Relaxed structures: I41md TaAs(101) on I41/amd YVO4(100)

4 cells of TaAs(101) on 2 of YVO4(100), with [010] along [010]; the film is strained by +3.3% and +3.3% in the plane and −1.9% along its normal. The learned potential PET-MAD placed the film on the substrate, for up to three pairs of terminations. DFT then relaxed up to 6 Å on each side of the interface, with the rest of the substrate held and the rest of the film rigid, and the same atoms of each slab alone.

The interface (32 As, 96 O, 32 Ta, 24 V and 24 Y atoms), relaxed in r2SCAN+rVV10:
208
Lattice="0 7.1039 0 -12.5675 0 0 0 0 48" pbc="T T F"
O -6.686 0.001 7.063
O -0.403 0.001 7.063
O -7.448 3.547 7.061
O -1.164 3.547 7.061
O -8.986 1.297 8.196
O -2.703 1.297 8.196
O -11.431 2.249 8.195
O -5.147 2.249 8.195
V -6.292 3.55 8.247
V -0.008 3.55 8.247
O -11.432 4.851 8.19
O -5.148 4.851 8.19
O -8.983 5.801 8.194
O -2.7 5.801 8.194
V -7.842 7.101 8.25
V -1.558 7.101 8.25
Y -9.385 3.549 8.387
Y -3.102 3.549 8.387
Y -11.033 7.101 8.386
Y -4.75 7.101 8.386
O -7.35 3.552 9.625
O -1.067 3.552 9.625
O -6.783 7.098 9.627
O -0.499 7.098 9.627
O -9.89 3.553 10.563
O -3.606 3.553 10.563
O -10.529 7.1 10.565
O -4.245 7.1 10.565
Y -7.84 3.552 11.849
Y -1.556 3.552 11.849
V -9.428 0 11.875
V -3.144 0 11.875
O -8.339 1.308 11.878
O -2.055 1.308 11.878
O -12.079 2.243 11.878
O -5.795 2.243 11.878
V -10.992 3.552 11.874
V -4.708 3.552 11.874
O -12.083 4.859 11.88
O -5.799 4.859 11.88
O -8.339 5.795 11.883
O -2.055 5.795 11.883
Y -6.295 7.103 11.852
Y -0.011 7.103 11.852
O -10.52 0 13.18
O -4.236 0 13.18
O -9.902 3.552 13.18
O -3.618 3.552 13.18
O -6.76 0 14.105
O -0.477 0 14.105
O -7.378 3.552 14.105
O -1.094 3.552 14.105
Y -10.996 0 15.418
V -7.855 0 15.418
Y -4.713 0 15.418
V -1.571 0 15.418
O -8.949 1.313 15.418
O -2.665 1.313 15.418
O -11.473 2.239 15.418
O -5.189 2.239 15.418
Y -9.426 3.552 15.418
V -6.284 3.552 15.418
Y -3.142 3.552 15.418
V 0 3.552 15.418
O -11.473 4.865 15.418
O -5.189 4.865 15.418
O -8.949 5.79 15.418
O -2.665 5.79 15.418
O -6.76 0 16.732
O -0.477 0 16.732
O -7.378 3.552 16.732
O -1.094 3.552 16.732
O -10.52 0 17.657
O -4.236 0 17.657
O -9.902 3.552 17.657
O -3.618 3.552 17.657
V -9.426 0 18.97
Y -6.284 0 18.97
V -3.142 0 18.97
Y 0 0 18.97
O -8.331 1.313 18.97
O -2.048 1.313 18.97
O -12.091 2.239 18.97
O -5.807 2.239 18.97
V -10.996 3.552 18.97
Y -7.855 3.552 18.97
V -4.713 3.552 18.97
Y -1.571 3.552 18.97
O -12.091 4.865 18.97
O -5.807 4.865 18.97
O -8.331 5.79 18.97
O -2.048 5.79 18.97
O -10.52 0 20.284
O -4.236 0 20.284
O -9.902 3.552 20.284
O -3.618 3.552 20.284
O -6.76 0 21.209
O -0.477 0 21.209
O -7.378 3.552 21.209
O -1.094 3.552 21.209
Y -10.992 0.002 22.538
V -7.86 0.005 22.508
O -8.945 1.321 22.539
O -2.677 1.299 22.508
O -11.456 2.247 22.526
O -5.204 2.24 22.544
V -12.566 3.543 22.513
Y -3.141 3.541 22.518
Y -9.424 3.564 22.517
V -6.282 3.562 22.513
O -11.488 4.865 22.543
O -5.173 4.858 22.525
O -8.961 5.806 22.508
O -2.661 5.784 22.539
Y -4.708 7.103 22.537
V -1.577 7.1 22.509
O -0.484 0.023 23.823
O -1.107 3.5 23.812
O -7.39 3.604 23.812
O -6.768 7.083 23.823
O -4.253 0.038 24.819
O -3.539 3.408 24.803
O -9.822 3.7 24.8
O -10.537 7.071 24.82
O -12.037 2.244 25.864
O -5.895 2.249 25.909
O -12.18 4.86 25.907
O -5.753 4.864 25.865
Y -12.558 0.005 26.002
Y -6.274 0 26.001
O -8.37 1.484 25.958
Y -1.545 3.403 26.008
V -4.743 3.48 26.013
V -11.027 3.629 26.009
Y -7.83 3.705 26.007
O -2.087 5.624 25.961
V -9.41 0.162 26.111
V -3.127 6.946 26.111
O -1.999 1.159 26.217
O -8.283 5.949 26.217
O -10.459 0.389 27.507
O -3.832 3.195 27.511
O -10.115 3.915 27.506
O -4.179 6.723 27.505
As -6.607 1.003 28.808
As -0.376 2.658 28.785
As -6.658 4.449 28.785
As -0.315 6.105 28.808
Ta -4.676 2.829 29.312
Ta -10.953 4.266 29.312
Ta -11.076 0.846 29.37
Ta -4.797 6.272 29.372
Ta -1.542 0.837 30.239
Ta -7.897 2.688 30.236
Ta -1.609 4.423 30.236
Ta -7.826 6.267 30.24
As -4.067 0.946 31.103
As -10.352 6.162 31.099
As -10.367 2.607 31.164
As -4.084 4.501 31.156
As -7.467 0.916 32.087
As -1.18 2.649 32.078
As -7.464 4.458 32.08
As -1.183 6.191 32.089
Ta -11.846 0.858 32.503
Ta -5.549 2.687 32.504
Ta -11.833 4.42 32.505
Ta -5.562 6.248 32.502
Ta -8.943 6.221 33.35
Ta -2.659 0.887 33.35
Ta -8.941 2.676 33.362
Ta -2.658 4.43 33.361
As -5.079 0.889 34.398
As -11.363 2.665 34.398
As -5.079 4.441 34.398
As -11.363 6.217 34.398
As -8.479 0.889 35.255
As -2.195 2.665 35.255
As -8.479 4.441 35.255
As -2.195 6.217 35.255
Ta -0.272 0.892 35.697
Ta -6.556 2.668 35.697
Ta -0.272 4.444 35.697
Ta -6.556 6.221 35.697
Ta -3.625 0.889 36.605
Ta -9.909 2.665 36.605
Ta -3.625 4.441 36.605
Ta -9.909 6.217 36.605
As -6.097 0.893 37.544
As -12.381 2.668 37.544
As -6.097 4.444 37.544
As -12.381 6.221 37.544
As -9.443 0.887 38.584
As -3.159 2.663 38.584
As -9.443 4.439 38.584
As -3.159 6.215 38.584
Ta -1.142 0.893 39.026
Ta -7.425 2.669 39.026
Ta -1.142 4.445 39.026
Ta -7.425 6.221 39.026
Ta -4.832 0.887 39.65
Ta -11.116 2.663 39.65
Ta -4.832 4.439 39.65
Ta -11.116 6.215 39.65
As -6.944 0.899 40.935
As -0.66 2.675 40.935
As -6.944 4.451 40.935
As -0.66 6.227 40.935

The strained slab of I41md TaAs(101) alone (32 As and 32 Ta atoms), relaxed in r2SCAN+rVV10:
64
Lattice="0 7.1039 0 -12.5675 0 0 0 0 25.6" pbc="T T F"
As -6.761 0.887 6.555
As -0.477 2.663 6.555
As -6.761 4.439 6.555
As -0.477 6.215 6.555
Ta -11.443 0.887 7.592
Ta -5.159 2.663 7.592
Ta -11.443 4.439 7.592
Ta -5.159 6.215 7.592
Ta -1.506 0.887 8.236
Ta -7.79 2.663 8.236
Ta -1.506 4.439 8.236
Ta -7.79 6.215 8.236
As -4.053 0.887 9.149
As -10.336 2.663 9.149
As -4.053 4.439 9.149
As -10.336 6.215 9.149
As -7.498 0.887 10.115
As -1.215 2.663 10.115
As -7.498 4.439 10.115
As -1.215 6.215 10.115
Ta -11.857 0.887 10.511
Ta -5.574 2.663 10.511
Ta -11.857 4.439 10.511
Ta -5.574 6.215 10.511
Ta -2.679 0.887 11.397
Ta -8.963 2.663 11.397
Ta -2.679 4.439 11.397
Ta -8.963 6.215 11.397
As -5.1 0.887 12.431
As -11.384 2.663 12.431
As -5.1 4.439 12.431
As -11.384 6.215 12.431
As -8.5 0.887 13.288
As -2.216 2.663 13.288
As -8.5 4.439 13.288
As -2.216 6.215 13.288
Ta -0.293 0.89 13.73
Ta -6.577 2.666 13.73
Ta -0.293 4.442 13.73
Ta -6.577 6.218 13.73
Ta -3.646 0.887 14.638
Ta -9.93 2.663 14.638
Ta -3.646 4.439 14.638
Ta -9.93 6.215 14.638
As -6.118 0.89 15.577
As -12.402 2.666 15.577
As -6.118 4.442 15.577
As -12.402 6.218 15.577
As -9.463 0.885 16.617
As -3.18 2.661 16.617
As -9.463 4.437 16.617
As -3.18 6.213 16.617
Ta -1.163 0.891 17.059
Ta -7.446 2.667 17.059
Ta -1.163 4.443 17.059
Ta -7.446 6.219 17.059
Ta -4.853 0.885 17.683
Ta -11.137 2.661 17.683
Ta -4.853 4.437 17.683
Ta -11.137 6.213 17.683
As -6.965 0.897 18.968
As -0.681 2.673 18.968
As -6.965 4.449 18.968
As -0.681 6.225 18.968

The interface (32 As, 96 O, 32 Ta, 24 V and 24 Y atoms), relaxed in r2SCAN+rVV10:
208
Lattice="0 7.1039 0 -12.5675 0 0 0 0 48" pbc="T T F"
O -6.686 0.001 7.279
O -0.403 0.001 7.279
O -7.448 3.547 7.278
O -1.164 3.547 7.278
O -8.986 1.297 8.413
O -2.703 1.297 8.413
O -11.431 2.249 8.411
O -5.147 2.249 8.411
O -11.432 4.851 8.406
O -5.148 4.851 8.406
O -8.983 5.801 8.41
O -2.7 5.801 8.41
V -6.292 3.55 8.464
V -0.008 3.55 8.464
V -7.842 7.101 8.466
V -1.558 7.101 8.466
Y -9.385 3.549 8.603
Y -3.102 3.549 8.603
Y -11.033 7.101 8.602
Y -4.75 7.101 8.602
O -7.35 3.552 9.842
O -1.067 3.552 9.842
O -6.783 7.098 9.843
O -0.499 7.098 9.843
O -9.89 3.553 10.78
O -3.606 3.553 10.78
O -10.529 7.1 10.781
O -4.245 7.1 10.781
V -9.428 0 12.092
V -3.144 0 12.092
O -8.339 1.308 12.094
O -2.055 1.308 12.094
O -12.079 2.243 12.095
O -5.795 2.243 12.095
V -10.992 3.552 12.091
Y -7.84 3.552 12.066
V -4.708 3.552 12.091
Y -1.556 3.552 12.066
O -12.083 4.859 12.096
O -5.799 4.859 12.096
O -8.339 5.795 12.1
O -2.055 5.795 12.1
Y -6.295 7.103 12.068
Y -0.011 7.103 12.068
O -10.52 0 13.396
O -4.236 0 13.396
O -9.902 3.552 13.396
O -3.618 3.552 13.396
O -6.76 0 14.321
O -0.477 0 14.321
O -7.378 3.552 14.321
O -1.094 3.552 14.321
Y -10.996 0 15.635
V -7.855 0 15.635
Y -4.713 0 15.635
V -1.571 0 15.635
O -8.949 1.313 15.635
O -2.665 1.313 15.635
O -11.473 2.239 15.635
O -5.189 2.239 15.635
Y -9.426 3.552 15.635
V -6.284 3.552 15.635
Y -3.142 3.552 15.635
V 0 3.552 15.635
O -11.473 4.865 15.635
O -5.189 4.865 15.635
O -8.949 5.79 15.635
O -2.665 5.79 15.635
O -6.76 0 16.948
O -0.477 0 16.948
O -7.378 3.552 16.948
O -1.094 3.552 16.948
O -10.52 0 17.873
O -4.236 0 17.873
O -9.902 3.552 17.873
O -3.618 3.552 17.873
V -9.426 0 19.187
Y -6.284 0 19.187
V -3.142 0 19.187
Y 0 0 19.187
O -8.331 1.313 19.187
O -2.048 1.313 19.187
O -12.091 2.239 19.187
O -5.807 2.239 19.187
V -10.996 3.552 19.187
Y -7.855 3.552 19.187
V -4.713 3.552 19.187
Y -1.571 3.552 19.187
O -12.091 4.865 19.187
O -5.807 4.865 19.187
O -8.331 5.79 19.187
O -2.048 5.79 19.187
O -10.52 0 20.5
O -4.236 0 20.5
O -9.902 3.552 20.5
O -3.618 3.552 20.5
O -6.76 0 21.425
O -0.477 0 21.425
O -7.378 3.552 21.425
O -1.094 3.552 21.425
Y -10.99 0 22.714
V -7.831 0.001 22.747
V -1.57 0 22.739
O -8.926 1.307 22.742
O -11.466 2.24 22.72
O -5.193 2.236 22.721
V -12.551 3.552 22.72
Y -9.416 3.552 22.741
V -6.278 3.551 22.729
Y -3.132 3.552 22.719
O -11.468 4.865 22.708
O -5.188 4.864 22.734
O -8.915 5.793 22.737
Y -4.694 0 22.779
O -2.667 1.305 22.755
O -2.669 5.799 22.766
O -7.371 3.543 24.04
O -1.068 3.557 24.037
O -6.705 0.004 24.051
O -0.495 0.006 24.055
O -3.578 3.482 24.923
O -10.559 7.033 24.907
O -9.91 3.583 24.963
O -4.223 0.035 25.17
O -8.326 1.316 26.133
O -12.084 2.196 26.25
Y -1.565 3.513 26.227
V -4.689 3.568 26.231
O -5.773 4.893 26.172
O -8.299 5.8 26.244
V -9.429 7.1 26.196
Y -6.337 0.016 26.292
O -5.799 2.251 26.324
V -10.964 3.508 26.313
Y -7.853 3.555 26.252
O -2.057 5.772 26.28
Y -12.502 7.059 26.256
O -12.091 4.819 26.377
O -2.067 1.263 26.451
V -3.139 7.056 26.478
O -10.486 0.028 27.481
O -9.81 3.454 27.541
O -3.583 3.635 27.493
O -4.257 6.954 27.894
As -7.121 1.381 29.105
As -7.111 5.006 29.103
As -0.801 3.233 29.155
As -0.839 6.795 29.162
As -4.17 6.803 29.824
As -10.464 1.447 29.999
As -4.136 3.212 30.005
As -10.466 5.011 29.966
Ta -8.539 3.205 30.428
Ta -2.254 1.498 30.494
Ta -2.261 4.982 30.475
Ta -8.593 6.753 30.47
Ta -5.634 1.482 31.171
Ta -11.881 3.234 31.216
Ta -5.631 4.972 31.157
Ta -11.886 6.773 31.23
As -8.03 1.453 32.337
As -8.027 4.984 32.333
As -1.748 6.777 32.347
As -1.74 3.237 32.361
As -5.142 3.232 33.146
As -5.149 6.779 33.09
As -11.423 1.454 33.162
As -11.416 4.999 33.163
Ta -3.232 1.444 33.652
Ta -9.498 3.222 33.666
Ta -3.233 5.011 33.654
Ta -9.5 6.774 33.657
Ta -6.564 1.454 34.5
Ta -0.28 3.23 34.5
Ta -6.564 5.006 34.5
Ta -0.28 6.782 34.5
As -9.007 1.444 35.543
As -2.723 3.22 35.543
As -9.007 4.996 35.543
As -2.723 6.772 35.543
As -12.489 1.449 36.407
As -6.205 3.225 36.407
As -12.489 5.001 36.407
As -6.205 6.777 36.407
Ta -4.254 1.45 36.783
Ta -10.537 3.225 36.783
Ta -4.254 5.001 36.783
Ta -10.537 6.777 36.783
Ta -7.574 1.448 37.815
Ta -1.291 3.224 37.815
Ta -7.574 5 37.815
Ta -1.291 6.776 37.815
As -10.089 1.45 38.56
As -3.805 3.226 38.56
As -10.089 5.002 38.56
As -3.805 6.778 38.56
As -0.836 1.447 39.859
As -7.12 3.223 39.859
As -0.836 4.999 39.859
As -7.12 6.775 39.859
Ta -4.965 1.449 40.062
Ta -11.248 3.225 40.062
Ta -4.965 5.001 40.062
Ta -11.248 6.777 40.062
Ta -9.063 1.449 40.733
Ta -2.779 3.225 40.733
Ta -9.063 5.001 40.733
Ta -2.779 6.777 40.733

The strained slab of I41md TaAs(101) alone (32 As and 32 Ta atoms), relaxed in r2SCAN+rVV10:
64
Lattice="0 7.1039 0 -12.5675 0 0 0 0 25.6" pbc="T T F"
As -7.026 1.436 7.048
As -0.743 3.212 7.048
As -7.026 4.988 7.048
As -0.742 6.764 7.049
As -10.383 1.436 7.743
As -4.099 3.212 7.742
As -10.383 4.988 7.743
As -4.099 6.764 7.743
Ta -2.235 1.436 8.345
Ta -8.518 3.212 8.345
Ta -2.235 4.988 8.345
Ta -8.518 6.764 8.345
Ta -5.519 1.437 9.065
Ta -11.803 3.213 9.065
Ta -5.519 4.988 9.065
Ta -11.803 6.764 9.065
As -7.967 1.436 10.211
As -1.683 3.212 10.211
As -7.967 4.988 10.211
As -1.683 6.764 10.211
As -11.365 1.437 11.021
As -5.081 3.213 11.021
As -11.365 4.989 11.021
As -5.081 6.765 11.021
Ta -3.158 1.434 11.538
Ta -9.442 3.21 11.538
Ta -3.158 4.986 11.538
Ta -9.442 6.762 11.538
Ta -6.507 1.44 12.38
Ta -0.224 3.216 12.38
Ta -6.507 4.992 12.38
Ta -0.224 6.768 12.38
As -8.951 1.429 13.423
As -2.667 3.205 13.423
As -8.951 4.981 13.423
As -2.667 6.758 13.423
As -12.433 1.434 14.286
As -6.149 3.21 14.286
As -12.433 4.986 14.286
As -6.149 6.762 14.286
Ta -4.197 1.435 14.662
Ta -10.481 3.211 14.662
Ta -4.197 4.987 14.662
Ta -10.481 6.763 14.662
Ta -7.518 1.433 15.695
Ta -1.234 3.209 15.695
Ta -7.518 4.985 15.695
Ta -1.234 6.761 15.695
As -10.033 1.435 16.439
As -3.749 3.211 16.439
As -10.033 4.987 16.439
As -3.749 6.763 16.439
As -0.78 1.433 17.738
As -7.063 3.209 17.738
As -0.78 4.985 17.738
As -7.063 6.761 17.738
Ta -4.908 1.435 17.942
Ta -11.192 3.211 17.942
Ta -4.908 4.987 17.942
Ta -11.192 6.763 17.942
Ta -9.007 1.434 18.612
Ta -2.723 3.21 18.612
Ta -9.007 4.986 18.612
Ta -2.723 6.762 18.612
